Relaxed structures from a DFT study of these cases:
- bulk wurtzite AlN; stress-free
- bulk fcc Pt; stress-free
- a shorted capacitor of wurtzite AlN (0001) between Pt(111) electrodes; 6 cation planes thick, fcc Pt strained to fit the film, abrupt single-domain model

They can include metastable forms, forms that only their symmetry keeps from distorting, and reference structures, such as a clean host or a free molecule. Many lattices were held, and may come from another functional. Learned potentials proposed many of the starting structures, and made any amorphous part.

A periodic stack of film and electrode (18 Al, 18 N and 20 Pt atoms), relaxed in r2SCAN+rVV10 with its third lattice vector free:
56
Lattice="0 5.3705 0 -4.651 2.6853 0 -1.0001 1.2498 27.2015" pbc="T T T"
Al -1.429 2.5 0.032
Al -4.532 7.873 0.032
N -2.978 5.189 1.817
N -1.429 2.5 1.918
N -4.533 7.875 1.918
Al -2.98 3.411 2.469
Al -4.519 6.077 2.468
Al -1.442 6.076 2.474
N -2.98 3.409 4.366
N -4.522 6.081 4.366
N -1.438 6.081 4.369
Al -1.43 2.506 4.947
Al -4.53 7.876 4.948
Al -2.981 5.191 4.971
N -1.428 2.508 6.847
N -4.528 7.879 6.848
N -2.979 5.193 6.862
Al -2.977 3.401 7.442
Al -4.531 6.09 7.441
Al -1.426 6.09 7.44
N -2.974 3.405 9.338
N -4.529 6.092 9.337
N -1.425 6.092 9.335
Al -1.425 2.508 9.929
Al -2.977 5.199 9.922
Al -4.526 7.883 9.923
N -1.427 2.504 11.832
N -2.984 5.202 11.82
N -4.522 7.887 11.817
Al -2.967 3.418 12.442
Al -4.541 6.106 12.45
Al -1.426 6.068 12.462
Pt -1.351 4.447 14.721
Pt -1.347 1.741 14.842
Pt -3.695 5.792 14.836
Pt -3.658 3.11 14.856
Pt -2.861 4.384 17.305
Pt -5.177 5.736 17.262
Pt -2.848 7.074 17.268
Pt -5.191 8.413 17.298
Pt -1.653 2.453 19.656
Pt -3.993 3.785 19.748
Pt -1.666 5.128 19.743
Pt -3.984 6.476 19.652
Pt -2.796 7.138 21.995
Pt -5.175 5.775 22.051
Pt -2.791 4.478 22.188
Pt -5.095 8.48 22.186
Pt -3.972 6.446 24.287
Pt -1.758 2.364 24.603
Pt -4.004 3.877 24.632
Pt -1.56 5.028 24.63
N -3.979 4.584 26.675
N -5.583 7.364 26.672
N -2.376 7.363 26.651
Al -3.98 6.437 27.067
